Relaxed structures from a DFT study of an O vacancy near the interface of GeO2 on Ge(001)

They can include metastable forms and reference structures, such as a clean host or a free molecule. Learned potentials proposed many of the starting structures, and made any amorphous part.

A periodic cell (Ge248H12O125, charge -1, net moment 1 μB), relaxed in HSE06:
385
Lattice="11.3532 11.3532 0 -11.3532 11.3532 0 0.4811 -0.3806 28.5721" pbc="T T T"
H -7.045 9.306 0.079
H 4.322 9.304 0.073
O -6.363 16.251 0.074
O 5.002 16.194 0.152
O -5.55 11.914 0.566
O 5.798 11.909 0.582
O -2.773 8.232 0.816
O -2.757 19.615 0.804
O 3.155 14.183 0.86
H -0.211 5.429 1.045
H -0.178 16.788 1.05
Ge 2.037 7.384 1.33
Ge -1.592 9.474 1.332
Ge 7.202 12.708 1.335
Ge -4.178 12.754 1.343
Ge -7.224 15.239 1.297
Ge 2.022 18.789 1.309
Ge -1.576 20.84 1.365
Ge -7.508 9.187 1.519
Ge 3.855 9.153 1.507
Ge 1.969 13.002 1.467
Ge -9.109 13.283 1.463
Ge 4.27 15.384 1.542
Ge -1.165 15.727 1.544
Ge -1.162 4.349 1.573
Ge -3.891 18.483 1.641
Ge -3.897 7.116 1.679
Ge 0.209 2.696 2.72
Ge 2.981 5.536 2.722
Ge 0.192 8.376 2.672
Ge -8.367 11.207 2.667
Ge -2.767 11.203 2.652
Ge 3.048 11.165 2.726
Ge 8.6 11.196 2.687
Ge 0.189 19.733 2.695
Ge 0.165 14.098 2.767
Ge 5.904 14.131 2.85
Ge -5.557 14.181 2.789
Ge 2.928 16.993 2.77
Ge -5.622 8.367 2.862
Ge 5.738 8.351 2.866
Ge -2.617 5.587 3.042
Ge -2.631 16.946 3.027
Ge -9.833 9.882 4.15
Ge -6.891 12.59 4.139
Ge -1.294 12.607 4.092
Ge 10.069 12.632 4.093
Ge 1.523 4.182 4.18
Ge 4.386 6.876 4.247
Ge -4.175 9.87 4.178
Ge 1.511 9.867 4.156
Ge 7.176 9.858 4.184
Ge 4.484 12.598 4.174
Ge 1.535 15.545 4.203
Ge -4.101 4.16 4.331
Ge -1.145 7.035 4.284
Ge -4.138 15.501 4.278
Ge 4.389 18.274 4.284
Ge -1.153 18.379 4.283
Ge -8.348 14.072 5.519
Ge 3.011 14.074 5.541
Ge -2.649 2.68 5.619
Ge -8.408 8.425 5.594
Ge 2.961 8.4 5.567
Ge -2.689 8.456 5.571
Ge 0.101 11.248 5.596
Ge -2.668 14.043 5.583
Ge -2.688 19.805 5.581
Ge 0.099 22.607 5.592
Ge 0.199 5.568 5.69
Ge 5.847 11.248 5.68
Ge -5.522 11.258 5.659
Ge -5.549 16.89 5.701
Ge 0.19 16.927 5.704
Ge 5.801 16.899 5.713
Ge -1.258 4.135 7.04
Ge -4.091 7.021 7.011
Ge -6.958 9.817 7.024
Ge -1.3 9.843 7.045
Ge 4.389 9.805 7.016
Ge 10.058 9.847 7.044
Ge -9.792 12.684 6.962
Ge -4.079 12.659 7.049
Ge 1.558 12.679 6.968
Ge -1.269 15.478 7.029
Ge -4.096 18.365 7.008
Ge 1.6 6.998 7.071
Ge 7.277 12.661 7.073
Ge -6.972 15.447 7.051
Ge 4.385 15.454 7.068
Ge 1.601 18.352 7.086
Ge 0.176 2.722 8.445
Ge -2.693 5.579 8.415
Ge -5.52 8.411 8.446
Ge 0.135 8.407 8.445
Ge 5.835 8.407 8.445
Ge -8.388 11.26 8.397
Ge 2.967 11.253 8.396
Ge 0.169 14.076 8.444
Ge -2.694 16.93 8.414
Ge 3.004 5.556 8.48
Ge 8.671 11.246 8.505
Ge -2.687 11.253 8.496
Ge -5.517 14.065 8.456
Ge 5.832 14.062 8.471
Ge 2.998 16.905 8.494
Ge 0.13 19.761 8.451
Ge -4.105 4.177 9.839
Ge -9.777 9.833 9.827
Ge 1.575 9.832 9.828
Ge 4.377 12.648 9.846
Ge -6.969 12.652 9.84
Ge -4.105 15.526 9.836
Ge -1.234 1.316 9.886
Ge 1.572 4.136 9.892
Ge -6.913 6.981 9.881
Ge -1.287 6.978 9.859
Ge 4.44 6.98 9.878
Ge -4.122 9.827 9.895
Ge 7.23 9.822 9.898
Ge -1.237 12.667 9.886
Ge 1.567 15.483 9.899
Ge -1.29 18.329 9.861
Ge -2.663 2.787 11.245
Ge -2.663 14.14 11.246
Ge 0.188 -0.132 11.28
Ge 3.011 2.715 11.307
Ge 5.839 5.548 11.298
Ge 0.135 5.566 11.28
Ge -8.346 8.435 11.255
Ge -2.696 8.393 11.301
Ge 3.007 8.435 11.255
Ge 8.655 8.389 11.305
Ge -5.586 11.241 11.28
Ge 0.188 11.221 11.281
Ge 5.766 11.238 11.281
Ge 3.005 14.061 11.313
Ge 0.131 16.917 11.282
Ge 5.837 16.9 11.301
Ge 1.585 7.003 12.632
Ge -4.157 12.743 12.572
Ge 7.194 12.743 12.569
Ge 1.584 18.356 12.63
Ge 1.62 1.251 12.716
Ge 4.418 4.147 12.736
Ge -1.259 4.161 12.737
Ge -4.126 6.97 12.722
Ge 7.225 6.968 12.725
Ge -1.225 9.8 12.686
Ge 10.127 9.8 12.686
Ge 1.618 12.6 12.723
Ge -1.261 15.511 12.74
Ge 4.416 15.497 12.737
Ge -6.982 9.837 12.759
Ge 4.369 9.835 12.761
Ge -2.73 11.317 13.885
Ge 8.62 11.317 13.883
Ge 0.212 2.687 14.078
Ge 2.96 5.603 14.088
Ge -5.581 8.371 14.14
Ge 0.231 8.377 14.124
Ge 5.769 8.37 14.142
Ge 0.211 14.038 14.082
Ge -5.505 14.067 14.142
Ge 5.847 14.065 14.142
Ge 2.959 16.955 14.086
Ge 0.231 19.729 14.122
Ge -2.687 5.598 14.154
Ge -2.688 16.95 14.156
Ge -8.368 11.236 14.273
Ge 2.985 11.232 14.279
Ge -4.053 9.865 15.306
Ge 7.296 9.866 15.305
Ge -1.297 12.607 15.369
Ge 10.055 12.609 15.363
Ge 1.612 4.123 15.489
Ge -1.189 6.967 15.548
Ge 1.612 15.477 15.489
Ge -1.188 18.319 15.546
Ge -4.101 4.161 15.557
Ge 4.263 7.029 15.616
Ge -6.842 12.62 15.644
Ge 4.511 12.619 15.646
Ge -4.103 15.515 15.56
Ge 4.266 18.381 15.61
Ge 1.546 9.771 15.721
Ge 1.548 21.127 15.714
Ge 9.156 8.948 16.552
Ge -2.195 8.95 16.559
Ge -0.469 10.774 16.72
Ge 10.882 10.773 16.708
Ge -2.412 2.886 16.784
Ge -2.413 14.239 16.783
Ge 3.325 3.04 16.91
Ge -0.016 5.272 16.882
Ge 5.633 5.459 16.872
Ge -5.332 11.137 16.894
Ge 6.021 11.136 16.899
Ge 3.327 14.395 16.909
Ge -0.017 16.625 16.882
Ge 5.636 16.812 16.869
O -1.263 4.1 17.309
Ge 2.944 8.4 17.28
O -1.265 15.454 17.308
Ge 2.947 19.753 17.27
O 4.486 4.254 17.5
O 4.488 15.609 17.499
H -4.438 11.985 17.799
H 6.915 11.985 17.802
H 0.581 5.651 18.218
O -4.953 6.413 18.163
O 6.395 6.409 18.168
O -2.926 8.802 18.175
O 8.425 8.8 18.168
H 0.58 16.999 18.219
O 10.82 11.493 18.34
O -2.885 13.513 18.33
O 8.463 13.517 18.331
O 2.545 2.455 18.385
Ge -6.647 9.719 18.378
Ge 4.701 9.723 18.386
O -0.519 11.492 18.353
O 2.544 13.812 18.384
O 2.097 7.434 18.578
O 2.094 18.785 18.563
O -7.38 11.057 19.268
O 3.969 11.066 19.272
O -0.664 18.84 19.349
O -0.661 7.491 19.357
O -5.822 8.726 19.598
O 5.524 8.723 19.601
O -4.593 15.252 19.566
O 6.758 15.259 19.566
Ge -4.978 7.208 19.72
Ge 6.369 7.205 19.724
Ge -2.142 8.39 19.67
O 1.113 9.72 19.701
Ge -2.146 19.739 19.663
O 1.107 21.074 19.675
Ge 0.973 7.988 19.81
Ge -3.092 14.37 19.824
Ge 8.258 14.374 19.826
Ge 0.97 19.343 19.793
Ge -0.259 10.78 19.913
Ge 11.086 10.778 19.896
Ge 2.628 2.943 20.055
Ge 2.624 14.308 20.05
O -1.706 3.995 20.191
O -1.706 15.347 20.19
O 3.87 4.138 20.275
O 3.862 15.506 20.273
O 1.132 3.726 20.448
O -3.385 7.455 20.434
O 7.964 7.454 20.431
O 1.131 15.094 20.446
O -1.629 9.844 20.499
O 9.722 9.84 20.491
Ge -5.833 15.755 20.708
Ge 5.515 15.764 20.703
O -5.713 6.135 20.899
O 5.641 6.128 20.905
Ge -7.356 11.565 20.919
Ge 3.989 11.581 20.923
O 0.173 0.699 20.957
O 0.185 12.055 20.975
O -8.457 12.899 21.054
O 2.896 12.922 21.064
O -3.304 13.262 21.151
O 8.038 13.272 21.156
Ge -0.372 3.874 21.304
O -5.74 12.063 21.338
O 5.609 12.07 21.34
Ge -0.372 15.241 21.303
O 1.257 7.564 21.476
O 1.262 18.928 21.459
O -7.809 10.22 21.916
O 3.527 10.24 21.92
O -0.408 5.393 22.106
Ge -4.762 13.272 22.111
Ge 6.578 13.285 22.114
O -0.416 16.767 22.092
O -5.446 14.881 22.169
O 5.889 14.891 22.167
Ge -0.051 1.079 22.642
O -0.643 2.712 22.564
O -5.652 8.393 22.599
O 5.685 8.405 22.579
O -0.629 14.085 22.572
Ge -0.063 12.444 22.655
Ge 0.453 6.715 22.789
Ge 0.455 18.086 22.773
Ge -6.896 9.49 23.202
Ge 4.449 9.503 23.197
O -1.211 11.319 23.264
O 10.18 11.298 23.282
O 3.347 3.047 23.503
O 1.385 1.028 23.625
O -0.887 7.525 23.614
O -0.878 18.906 23.6
O -3.627 6.409 23.714
O 1.335 12.377 23.692
O -4.361 12.895 23.744
O 6.979 12.915 23.749
O 3.424 14.247 23.659
O -3.63 17.79 23.688
Ge -5.212 7.164 23.788
Ge 6.136 7.185 23.773
H 3.935 3.678 23.928
O 1.743 6.269 23.879
O 1.743 17.627 23.857
O 4.699 6.157 23.987
O 4.696 17.495 23.979
O -8.078 8.625 24.15
O 3.267 8.632 24.135
O -6.267 10.818 24.138
O 5.076 10.831 24.137
H 3.941 14.952 24.058
Ge 2.166 2.298 24.532
Ge -2.094 6.702 24.612
Ge 3.21 6.944 24.572
O -3.384 10.377 24.59
O 7.968 10.423 24.613
Ge -4.746 11.461 24.647
Ge 2.123 13.624 24.626
Ge -2.098 18.085 24.584
Ge 3.211 18.284 24.565
Ge 6.588 11.487 24.657
O 0.971 3.491 24.934
Ge -1.783 11.063 24.898
Ge 9.566 11.122 24.913
O 1.008 14.921 24.936
O -1.287 5.237 25.119
O -1.311 16.604 25.08
O -5.281 8.221 25.187
O 6.082 8.263 25.156
O -0.877 9.766 25.602
O 10.443 9.852 25.698
H -1.8 12.327 25.732
H 9.536 12.424 25.687
O -8.326 12.911 25.854
Ge -0.111 4.298 26.014
O -2.603 7.602 26.032
O 2.811 12.893 26.049
Ge -0.131 15.688 25.992
O -2.59 19.002 25.996
O 3.094 6.696 26.293
O -4.87 12.008 26.297
O 6.425 12.04 26.302
O 3.093 18.004 26.282
Ge -4.234 7.99 26.547
Ge 7.133 8.039 26.515
O 1.687 10.236 26.472
O -9.711 10.478 26.524
O -0.984 3.02 26.832
O -0.975 14.385 26.806
O 0.509 7.746 26.934
Ge 0.196 9.45 26.913
O 0.612 19.233 26.892
Ge -8.575 11.67 27.044
Ge 0.228 20.921 26.956
Ge 2.668 11.519 27.094
O 0.871 5.111 27.214
O 0.773 16.561 27.21
O -4.94 6.593 27.295
O 6.443 6.633 27.251
O -7.113 10.777 27.398
O 4.209 10.776 27.445
Ge 1.753 18.015 27.44
Ge 1.76 6.622 27.457
O -4.419 9.436 27.503
O 6.924 9.476 27.481
Ge -5.376 10.916 27.551
Ge 5.944 10.942 27.558
O -3.251 4.33 27.697
O -3.221 15.72 27.674
Ge -1.995 14.592 28.229
Ge -1.998 3.228 28.257
O -0.512 9.905 28.445
O -9.253 12.46 28.428
Ge -4.409 16.784 28.423
Ge -4.405 5.406 28.467
O 1.805 12.001 28.527
O -0.427 21.308 28.528
O -2.745 13.032 28.568
O 8.613 13.008 28.567

A periodic cell (Ge248H12O125, charge -2), relaxed in HSE06:
385
Lattice="11.3532 11.3532 0 -11.3532 11.3532 0 0.4811 -0.3806 28.5721" pbc="T T T"
O -3.178 13.349 0.037
O 8.12 13.38 -0.001
H -7.08 9.347 0.107
H 4.278 9.303 0.051
O -0.556 21.754 0.133
O 4.995 16.191 0.158
O 5.123 5.647 0.62
O -5.564 11.895 0.575
O 5.814 11.884 0.592
O -2.786 8.225 0.821
O -2.548 19.773 0.813
O 3.152 14.179 0.873
Ge -7.146 15.397 0.865
H -0.169 16.755 1.015
H -0.203 5.374 1.065
Ge -1.605 9.472 1.336
Ge 2.006 18.823 1.326
Ge 2.051 7.331 1.368
Ge 7.205 12.704 1.351
Ge -4.219 12.775 1.372
Ge 3.86 9.119 1.498
Ge 1.969 12.995 1.481
Ge -9.085 13.32 1.458
Ge -1.405 20.969 1.477
Ge -1.158 4.306 1.618
Ge -7.532 9.228 1.552
Ge 4.263 15.387 1.552
Ge -1.174 15.733 1.551
Ge -3.705 18.639 1.584
Ge -3.911 7.115 1.692
Ge 3.009 5.38 2.639
Ge -2.795 11.201 2.649
Ge 0.199 2.619 2.741
Ge 0.189 8.365 2.66
Ge 3.054 11.143 2.719
Ge -8.452 11.218 2.701
Ge 8.611 11.233 2.74
Ge -5.692 14.269 2.669
Ge 5.782 8.323 2.813
Ge 0.15 14.089 2.767
Ge 2.91 17 2.767
Ge 0.234 19.738 2.802
Ge -5.638 8.375 2.867
Ge 5.896 14.129 2.859
Ge -2.621 5.583 3.047
Ge -2.633 16.98 3.018
Ge 1.509 9.852 4.148
Ge -6.895 12.608 4.092
Ge -1.309 12.593 4.088
Ge 1.5 4.163 4.162
Ge 4.391 6.812 4.151
Ge 7.169 9.843 4.178
Ge -9.797 9.867 4.241
Ge -4.182 9.867 4.187
Ge 4.477 12.586 4.175
Ge 10.05 12.653 4.159
Ge -4.183 15.491 4.197
Ge 1.524 15.541 4.202
Ge -4.105 4.158 4.341
Ge -1.147 7.035 4.286
Ge 4.378 18.274 4.289
Ge -1.155 18.369 4.317
Ge 2.985 8.359 5.51
Ge -8.355 14.067 5.499
Ge -2.697 14.058 5.541
Ge 3.004 14.068 5.539
Ge -2.696 8.45 5.573
Ge 0.099 11.239 5.587
Ge -5.543 11.275 5.639
Ge -2.692 19.805 5.595
Ge 2.962 19.76 5.65
Ge 0.092 22.603 5.626
Ge -2.668 2.689 5.66
Ge 0.197 5.553 5.68
Ge 5.848 11.237 5.678
Ge -5.548 16.884 5.665
Ge 0.19 16.914 5.723
Ge 5.791 16.895 5.715
Ge -4.096 7.017 7.015
Ge 1.609 6.989 7.044
Ge -6.942 9.824 7.039
Ge -1.302 9.839 7.042
Ge 4.382 9.779 6.99
Ge -9.785 12.688 6.966
Ge -4.087 12.664 7.028
Ge 1.551 12.67 6.964
Ge -6.974 15.445 7.025
Ge -1.289 15.462 7.019
Ge -4.108 18.352 6.997
Ge -1.26 4.143 7.054
Ge 10.051 9.841 7.065
Ge 7.261 12.653 7.088
Ge 4.377 15.447 7.07
Ge 1.599 18.334 7.112
Ge 0.177 2.722 8.448
Ge -2.699 5.578 8.425
Ge 0.143 8.398 8.428
Ge 5.829 8.398 8.437
Ge 2.966 11.234 8.38
Ge -8.39 11.259 8.403
Ge -5.524 14.067 8.442
Ge 0.156 14.066 8.438
Ge -2.703 16.924 8.408
Ge 3.006 5.55 8.465
Ge -5.515 8.41 8.456
Ge 8.662 11.242 8.517
Ge -2.692 11.258 8.481
Ge 5.82 14.056 8.479
Ge 2.996 16.891 8.511
Ge 0.124 19.752 8.466
Ge -4.11 4.171 9.843
Ge -9.779 9.831 9.832
Ge 1.572 9.823 9.822
Ge 4.367 12.632 9.844
Ge -6.968 12.654 9.838
Ge -4.113 15.521 9.832
Ge -1.236 1.315 9.889
Ge 1.574 4.138 9.888
Ge -6.913 6.977 9.886
Ge -1.282 6.978 9.854
Ge 4.434 6.974 9.873
Ge -4.116 9.829 9.894
Ge 7.219 9.813 9.898
Ge -1.244 12.66 9.885
Ge 1.556 15.469 9.901
Ge -1.3 18.318 9.865
Ge -2.665 2.783 11.249
Ge -2.669 14.137 11.243
Ge 0.184 -0.135 11.284
Ge 3.009 2.714 11.304
Ge 5.834 5.544 11.297
Ge 0.136 5.564 11.278
Ge -8.349 8.432 11.258
Ge -2.689 8.393 11.297
Ge 3.005 8.428 11.254
Ge 8.647 8.383 11.307
Ge -5.585 11.242 11.277
Ge 0.185 11.213 11.276
Ge 5.76 11.23 11.284
Ge 2.997 14.047 11.311
Ge 0.124 16.909 11.285
Ge 5.836 16.895 11.304
Ge 1.582 7 12.636
Ge -4.158 12.739 12.574
Ge 7.193 12.736 12.571
Ge 1.578 18.353 12.629
Ge 1.617 1.251 12.715
Ge 4.414 4.145 12.736
Ge -1.26 4.159 12.737
Ge -4.121 6.968 12.716
Ge 7.22 6.963 12.729
Ge -1.224 9.796 12.688
Ge 10.12 9.797 12.687
Ge 1.611 12.59 12.724
Ge -1.267 15.504 12.743
Ge 4.411 15.488 12.732
Ge -6.982 9.836 12.755
Ge 4.364 9.827 12.764
Ge -2.728 11.313 13.887
Ge 8.617 11.313 13.893
Ge 0.209 2.684 14.082
Ge 2.957 5.599 14.093
Ge -5.577 8.37 14.13
Ge 0.228 8.373 14.129
Ge 5.767 8.366 14.149
Ge 0.206 14.029 14.082
Ge -5.51 14.066 14.14
Ge 5.845 14.06 14.14
Ge 2.954 16.949 14.076
Ge 0.225 19.727 14.123
Ge -2.687 5.596 14.154
Ge -2.69 16.947 14.161
Ge -8.37 11.234 14.269
Ge 2.98 11.225 14.28
Ge -4.055 9.863 15.306
Ge 7.295 9.862 15.316
Ge -1.296 12.598 15.376
Ge 10.052 12.61 15.375
Ge 1.607 4.119 15.496
Ge 1.609 15.473 15.483
Ge -4.103 4.158 15.554
Ge -1.192 6.964 15.554
Ge 4.261 7.024 15.623
Ge -6.847 12.619 15.641
Ge 4.509 12.613 15.643
Ge -4.109 15.511 15.559
Ge -1.189 18.318 15.553
Ge 4.27 18.376 15.589
Ge 1.542 9.767 15.726
Ge 1.543 21.128 15.711
Ge -2.201 8.947 16.564
Ge 9.161 8.952 16.562
Ge -0.47 10.766 16.732
Ge 10.886 10.78 16.727
Ge -2.418 2.888 16.794
Ge -2.42 14.23 16.778
Ge 3.323 3.035 16.915
Ge -0.022 5.269 16.89
Ge 5.633 5.454 16.877
Ge -5.339 11.136 16.89
Ge 6.013 11.133 16.907
Ge 3.326 14.391 16.896
Ge -0.02 16.614 16.882
Ge 5.632 16.811 16.858
Ge 2.951 19.741 17.243
O -1.274 4.105 17.326
Ge 2.936 8.394 17.284
O -1.276 15.449 17.3
O 4.485 4.249 17.503
O 4.487 15.604 17.49
H -4.449 11.98 17.802
H 6.904 11.982 17.813
O -4.967 6.424 18.149
H 0.578 5.645 18.226
O 6.401 6.395 18.179
O -2.937 8.806 18.18
O 8.436 8.803 18.182
H 0.575 16.959 18.227
O -2.884 13.504 18.329
O 8.456 13.524 18.345
O 2.553 2.452 18.397
Ge -6.661 9.72 18.368
Ge 4.693 9.716 18.392
O -0.508 11.47 18.373
O 10.826 11.497 18.366
O 2.544 13.797 18.369
O 2.103 18.732 18.509
O 2.081 7.433 18.581
O -7.392 11.056 19.265
O 3.949 11.05 19.283
O -0.663 18.798 19.337
O -0.679 7.489 19.36
O -5.827 8.737 19.591
O 5.524 8.712 19.599
O -4.608 15.231 19.562
O 6.762 15.284 19.569
O 1.122 21.02 19.576
Ge -4.994 7.214 19.708
Ge 6.375 7.199 19.731
Ge -2.159 8.388 19.675
Ge 0.984 19.294 19.74
Ge -2.129 19.72 19.667
Ge 0.958 7.966 19.822
O 1.104 9.7 19.766
Ge -3.098 14.365 19.819
Ge 8.25 14.381 19.84
Ge 11.132 10.738 19.896
Ge -0.268 10.767 19.94
Ge 2.608 14.305 20.031
Ge 2.644 2.946 20.064
O -1.702 3.977 20.229
O -1.725 15.361 20.183
O 3.844 15.507 20.246
O 3.861 4.172 20.273
O -3.402 7.447 20.431
O 7.971 7.452 20.437
O 1.109 15.091 20.407
O 1.126 3.676 20.471
O -1.649 9.839 20.513
O 9.77 9.805 20.505
Ge -5.836 15.747 20.713
Ge 5.493 15.778 20.684
O -5.751 6.148 20.877
O 5.667 6.117 20.922
Ge -7.329 11.556 20.919
Ge 3.962 11.583 20.928
O 0.306 0.582 21.002
O 0.165 12.053 20.993
O -8.376 12.929 21.078
O 2.87 12.928 21.057
O -3.287 13.261 21.152
O 8.001 13.277 21.162
Ge -0.371 3.805 21.344
O -5.699 12.021 21.328
O 5.579 12.085 21.337
Ge -0.381 15.249 21.284
O 1.303 18.907 21.408
O 1.243 7.478 21.468
O -7.8 10.214 21.912
O 3.494 10.26 21.943
Ge -4.748 13.249 22.107
Ge 6.538 13.306 22.114
O -0.407 16.78 22.065
O -0.385 5.289 22.209
O -5.455 14.849 22.16
O 5.849 14.911 22.154
O -0.669 2.581 22.538
O 5.649 8.421 22.533
O -5.655 8.381 22.609
O -0.633 14.109 22.566
Ge 0.064 1.007 22.675
Ge -0.086 12.462 22.669
Ge 0.486 18.091 22.731
Ge 0.453 6.666 22.811
Ge -6.895 9.487 23.207
Ge 4.44 9.521 23.203
O -1.244 11.351 23.281
O 10.407 11.167 23.401
O -0.84 18.937 23.538
O 1.536 1.084 23.59
O 3.358 3.205 23.561
O -0.898 7.493 23.601
O -3.623 17.833 23.624
O -3.637 6.4 23.729
Ge 6.138 7.215 23.73
O 1.302 12.406 23.72
O -4.352 12.883 23.744
O 3.361 14.295 23.669
Ge -5.219 7.159 23.808
O 6.927 12.97 23.756
O 1.757 17.622 23.826
O 1.752 6.275 23.908
H 4.006 3.75 24.015
O 4.715 6.182 23.993
O 4.688 17.493 24.003
O -8.084 8.627 24.149
O -6.261 10.822 24.13
O 5.081 10.856 24.122
H 3.886 14.998 24.063
O 3.273 8.645 24.154
Ge -2.085 18.134 24.506
Ge 2.209 2.37 24.56
Ge -2.101 6.696 24.627
Ge 3.221 6.956 24.591
O -3.381 10.366 24.608
O 7.999 10.502 24.556
Ge 3.201 18.289 24.576
Ge -4.741 11.454 24.658
Ge 6.588 11.519 24.651
Ge 2.083 13.656 24.656
O 0.899 3.453 24.916
Ge -1.782 11.054 24.922
Ge 9.571 11.226 24.944
O 0.968 14.944 24.999
O -1.358 16.64 25.05
O 6.112 8.339 25.079
O -1.306 5.237 25.16
O -5.29 8.223 25.198
H 9.469 12.632 25.494
O -0.846 9.757 25.581
H -1.801 12.304 25.779
O -8.283 13.014 25.896
O -2.522 19.15 25.859
Ge -0.115 4.296 26.038
O -2.607 7.623 26.029
Ge -0.196 15.741 26.006
O 10.256 10.109 26.076
O 2.797 12.907 26.056
O 3.121 6.694 26.309
O -4.862 12.005 26.305
O 6.443 12.044 26.306
O 3.047 18.007 26.288
Ge 7.196 8.112 26.411
O -9.728 10.601 26.393
O 1.694 10.239 26.481
Ge -4.24 7.99 26.559
O -1.075 14.46 26.81
O 0.632 19.363 26.822
O -0.983 3.025 26.866
O 0.533 7.735 26.911
Ge 0.207 9.436 26.913
O 6.634 6.593 27.02
Ge -8.569 11.723 27.038
Ge 0.278 21.054 27.027
Ge 2.667 11.528 27.102
O 0.905 5.102 27.204
O 0.665 16.676 27.207
O -4.932 6.576 27.286
O -7.122 10.781 27.351
O 4.219 10.798 27.432
Ge 1.695 18.101 27.438
Ge 1.781 6.621 27.479
O -4.433 9.433 27.511
O 6.923 9.471 27.462
Ge -5.39 10.917 27.559
Ge 5.954 10.947 27.561
O -3.253 4.322 27.722
O -3.449 15.553 27.829
Ge -1.999 3.223 28.292
Ge -2.058 14.575 28.276
O -0.521 9.883 28.435
O -9.285 12.402 28.448
Ge -4.251 17.005 28.417
Ge -4.41 5.402 28.48
O 1.804 12.006 28.534
